Relaxed crystal structures

Ru2NbGa (Fm-3m), relaxed in r2SCAN:
{"group": "Fm-3m", "cell": {"a": 6.157}, "sites": [["Nb", "4a", 0, 0, 0], ["Ru", "8c", 0.25, 0.25, 0.25], ["Ga", "4b", 0.5, 0.5, 0.5]]}

PaRu2Ga (P4/mmm), relaxed in r2SCAN:
{"group": "P4/mmm", "cell": {"a": 3.14, "c": 6.708}, "sites": [["Pa", "1a", 0, 0, 0], ["Ga", "1b", 0, 0, 0.5], ["Ru", "2h", 0.5, 0.5, 0.2873]]}

PaRu2Ga (P4/mmm), relaxed in r2SCAN:
{"group": "P4/mmm", "cell": {"a": 4.296, "c": 3.597}, "sites": [["Pa", "1a", 0, 0, 0], ["Ga", "1c", 0.5, 0.5, 0], ["Ru", "2e", 0, 0.5, 0.5]]}

MoGaGe2 (P42/mnm), relaxed in r2SCAN:
{"group": "P4_2/mnm", "cell": {"a": 6.697, "c": 6.725}, "sites": [["Mo", "4f", 0.3426, 0.3426, 0], ["Ga", "4c", 0, 0.5, 0], ["Ge", "8j", 0.1579, 0.1579, 0.2685]]}

Ru2NbGa (I4/mmm), relaxed in r2SCAN:
{"group": "I4/mmm", "cell": {"a": 4.342, "c": 24.752}, "sites": [["Nb", "4e", 0, 0, 0.0638], ["Ga", "4e", 0, 0, 0.1881], ["Nb", "4e", 0, 0, 0.3126], ["Ga", "4e", 0, 0, 0.438], ["Ru", "4c", 0, 0.5, 0], ["Ru", "8g", 0, 0.5, 0.125], ["Ru", "4d", 0, 0.5, 0.25]]}

Ru2VGa (I4/mmm), relaxed in r2SCAN:
{"group": "I4/mmm", "cell": {"a": 4.22, "c": 23.942}, "sites": [["V", "4e", 0, 0, 0.0634], ["Ga", "4e", 0, 0, 0.1879], ["V", "4e", 0, 0, 0.3126], ["Ga", "4e", 0, 0, 0.4377], ["Ru", "4c", 0, 0.5, 0], ["Ru", "8g", 0, 0.5, 0.1249], ["Ru", "4d", 0, 0.5, 0.25]]}

Ru2VGa (P4/mmm), relaxed in r2SCAN:
{"group": "P4/mmm", "cell": {"a": 4.219, "c": 8.986}, "sites": [["V", "2g", 0, 0, 0.169], ["Ga", "1b", 0, 0, 0.5], ["Ga", "2h", 0.5, 0.5, 0.1663], ["V", "1d", 0.5, 0.5, 0.5], ["Ru", "2f", 0, 0.5, 0], ["Ru", "4i", 0, 0.5, 0.3329]]}

Os2VGa (I4/mmm), relaxed in r2SCAN:
{"group": "I4/mmm", "cell": {"a": 4.253, "c": 24.072}, "sites": [["V", "4e", 0, 0, 0.0632], ["Ga", "4e", 0, 0, 0.1878], ["V", "4e", 0, 0, 0.3126], ["Ga", "4e", 0, 0, 0.4379], ["Os", "4c", 0, 0.5, 0], ["Os", "8g", 0, 0.5, 0.1248], ["Os", "4d", 0, 0.5, 0.25]]}

Ru2VGa (Cmcm), relaxed in r2SCAN:
{"group": "Cmcm", "cell": {"a": 5.97, "b": 16.95, "c": 4.219}, "sites": [["V", "4c", 0, 0.0656, 0.25], ["V", "4c", 0, 0.313, 0.25], ["Ga", "4c", 0, 0.5635, 0.25], ["Ga", "4c", 0, 0.8134, 0.25], ["Ru", "8g", 0.2504, 0.1882, 0.25], ["Ru", "8g", 0.2552, 0.4384, 0.25]]}

Ru2VGa (Cmcm), relaxed in PBE:
{"group": "Cmcm", "cell": {"a": 6.017, "b": 17.056, "c": 4.252}, "sites": [["V", "4c", 0, 0.0655, 0.25], ["V", "4c", 0, 0.3132, 0.25], ["Ga", "4c", 0, 0.5641, 0.25], ["Ga", "4c", 0, 0.8136, 0.25], ["Ru", "8g", 0.2498, 0.1883, 0.25], ["Ru", "8g", 0.2546, 0.4386, 0.25]]}
